Relaxed surfaces of AgPd9Mg2Cr8Ir4 (P4/mmm)

Miller indices refer to the conventional cell with roughly a = 5.5 Å, c = 11.6 Å. A slab's termination, or an adsorbate's site, needn't be the most stable one. Unless it was free, the lattice is the bulk crystal's, which may come from another functional.

A (001) slab (2 Ag, 16 Cr, 8 Ir, 4 Mg and 18 Pd atoms, net moment 0.1 μB), relaxed in RPBE with the first 32 atoms held:
48
Lattice="5.5626 0 0 0 5.5626 0 0 0 35.5117" pbc="T T F"
Cr 0 0 11.192
Cr 2.781 0 11.175
Cr 0 2.781 11.175
Cr 2.781 2.781 11.202
Ir 1.39 1.39 13.006
Ir 4.172 1.39 13.006
Ir 1.39 4.172 13.006
Ir 4.172 4.172 13.006
Cr 0 0 14.82
Cr 2.781 0 14.837
Cr 0 2.781 14.837
Cr 2.781 2.781 14.81
Pd 1.396 1.396 16.7
Pd 4.167 1.396 16.7
Pd 1.396 4.167 16.7
Pd 4.167 4.167 16.7
Ag 0 0 18.812
Mg 2.781 0 18.812
Mg 0 2.781 18.812
Pd 2.781 2.781 18.812
Pd 1.396 1.396 20.924
Pd 4.167 1.396 20.924
Pd 1.396 4.167 20.924
Pd 4.167 4.167 20.924
Cr 0 0 22.804
Cr 2.781 0 22.787
Cr 0 2.781 22.787
Cr 2.781 2.781 22.814
Ir 1.39 1.39 24.618
Ir 4.172 1.39 24.618
Ir 1.39 4.172 24.618
Ir 4.172 4.172 24.618
Ag 0 0 7.167
Pd 2.781 2.781 7.233
Mg 2.781 0 7.25
Mg 0 2.781 7.25
Pd 1.394 1.394 9.306
Pd 4.169 1.394 9.306
Pd 1.394 4.169 9.306
Pd 4.169 4.169 9.306
Cr 0 0 26.445
Cr 2.781 0 26.443
Cr 0 2.781 26.443
Cr 2.781 2.781 26.443
Pd 1.391 1.391 28.277
Pd 4.172 1.391 28.277
Pd 1.391 4.172 28.277
Pd 4.172 4.172 28.277

A (001) slab with O added as an adsorbate (2 Ag, 16 Cr, 8 Ir, 4 Mg, 1 O and 18 Pd atoms, net moment 0.1 μB), relaxed in RPBE with the first 40 atoms held:
49
Lattice="5.5626 0 0 0 5.5626 0 0 0 35.5117" pbc="T T F"
Pd 1.391 1.391 5.984
Pd 4.172 1.391 5.984
Pd 1.391 4.172 5.984
Pd 4.172 4.172 5.984
Cr 0 0 7.816
Cr 2.781 0 7.819
Cr 0 2.781 7.819
Cr 2.781 2.781 7.818
Ir 1.39 1.39 9.644
Ir 4.172 1.39 9.644
Ir 1.39 4.172 9.644
Ir 4.172 4.172 9.644
Cr 2.781 2.781 11.448
Cr 0 0 11.458
Cr 2.781 0 11.474
Cr 0 2.781 11.474
Pd 1.396 1.396 13.338
Pd 4.167 1.396 13.338
Pd 1.396 4.167 13.338
Pd 4.167 4.167 13.338
Ag 0 0 15.45
Mg 2.781 0 15.45
Mg 0 2.781 15.45
Pd 2.781 2.781 15.45
Pd 1.396 1.396 17.562
Pd 4.167 1.396 17.562
Pd 1.396 4.167 17.562
Pd 4.167 4.167 17.562
Cr 0 0 19.442
Cr 2.781 0 19.425
Cr 0 2.781 19.425
Cr 2.781 2.781 19.452
Ir 1.39 1.39 21.256
Ir 4.172 1.39 21.256
Ir 1.39 4.172 21.256
Ir 4.172 4.172 21.256
Cr 0 0 23.07
Cr 2.781 0 23.086
Cr 0 2.781 23.086
Cr 2.781 2.781 23.06
Pd 1.4 4.162 24.915
Pd 1.385 1.387 24.965
Pd 4.159 1.404 24.964
Pd 4.175 4.177 24.965
Ag 5.36 0.203 27.15
Pd 2.951 2.611 27.088
Mg 0.1 2.928 27.162
Mg 2.634 5.462 27.162
O 1.46 4.102 27.926

A (001) slab with CO added as an adsorbate (2 Ag, 1 C, 16 Cr, 8 Ir, 4 Mg, 1 O and 18 Pd atoms, net moment 0.4 μB), relaxed in RPBE with the first 40 atoms held:
50
Lattice="5.5626 0 0 0 5.5626 0 0 0 35.5117" pbc="T T F"
Pd 1.391 1.391 5.984
Pd 4.172 1.391 5.984
Pd 1.391 4.172 5.984
Pd 4.172 4.172 5.984
Cr 0 0 7.816
Cr 2.781 0 7.819
Cr 0 2.781 7.819
Cr 2.781 2.781 7.818
Ir 1.39 1.39 9.644
Ir 4.172 1.39 9.644
Ir 1.39 4.172 9.644
Ir 4.172 4.172 9.644
Cr 2.781 2.781 11.448
Cr 0 0 11.458
Cr 2.781 0 11.474
Cr 0 2.781 11.474
Pd 1.396 1.396 13.338
Pd 4.167 1.396 13.338
Pd 1.396 4.167 13.338
Pd 4.167 4.167 13.338
Ag 0 0 15.45
Mg 2.781 0 15.45
Mg 0 2.781 15.45
Pd 2.781 2.781 15.45
Pd 1.396 1.396 17.562
Pd 4.167 1.396 17.562
Pd 1.396 4.167 17.562
Pd 4.167 4.167 17.562
Cr 0 0 19.442
Cr 2.781 0 19.425
Cr 0 2.781 19.425
Cr 2.781 2.781 19.452
Ir 1.39 1.39 21.256
Ir 4.172 1.39 21.256
Ir 1.39 4.172 21.256
Ir 4.172 4.172 21.256
Cr 0 0 23.07
Cr 2.781 0 23.086
Cr 0 2.781 23.086
Cr 2.781 2.781 23.06
Pd 1.399 1.399 24.96
Pd 4.16 1.4 24.96
Pd 1.4 4.16 24.96
Pd 4.159 4.159 24.958
Mg 2.768 0.019 26.969
Mg 0.019 2.768 26.969
Ag 5.546 5.546 27.026
Pd 2.804 2.804 27.172
C 2.798 2.798 29.082
O 2.801 2.801 30.244

A (001) slab (2 Ag, 16 Cr, 8 Ir, 4 Mg and 18 Pd atoms, net moment 0.1 μB), relaxed in RPBE with the first 40 atoms held:
48
Lattice="5.5626 0 0 0 5.5626 0 0 0 35.5117" pbc="T T F"
Pd 1.391 1.391 5.984
Pd 4.172 1.391 5.984
Pd 1.391 4.172 5.984
Pd 4.172 4.172 5.984
Cr 0 0 7.816
Cr 2.781 0 7.819
Cr 0 2.781 7.819
Cr 2.781 2.781 7.818
Ir 1.39 1.39 9.644
Ir 4.172 1.39 9.644
Ir 1.39 4.172 9.644
Ir 4.172 4.172 9.644
Cr 2.781 2.781 11.448
Cr 0 0 11.458
Cr 2.781 0 11.474
Cr 0 2.781 11.474
Pd 1.396 1.396 13.338
Pd 4.167 1.396 13.338
Pd 1.396 4.167 13.338
Pd 4.167 4.167 13.338
Ag 0 0 15.45
Mg 2.781 0 15.45
Mg 0 2.781 15.45
Pd 2.781 2.781 15.45
Pd 1.396 1.396 17.562
Pd 4.167 1.396 17.562
Pd 1.396 4.167 17.562
Pd 4.167 4.167 17.562
Cr 0 0 19.442
Cr 2.781 0 19.425
Cr 0 2.781 19.425
Cr 2.781 2.781 19.452
Ir 1.39 1.39 21.256
Ir 4.172 1.39 21.256
Ir 1.39 4.172 21.256
Ir 4.172 4.172 21.256
Cr 0 0 23.07
Cr 2.781 0 23.086
Cr 0 2.781 23.086
Cr 2.781 2.781 23.06
Pd 1.394 1.394 24.954
Pd 4.169 1.394 24.954
Pd 1.394 4.169 24.954
Pd 4.169 4.169 24.953
Mg 2.778 0.002 27.012
Mg 0.002 2.778 27.012
Pd 2.785 2.785 27.027
Ag 5.558 5.558 27.095
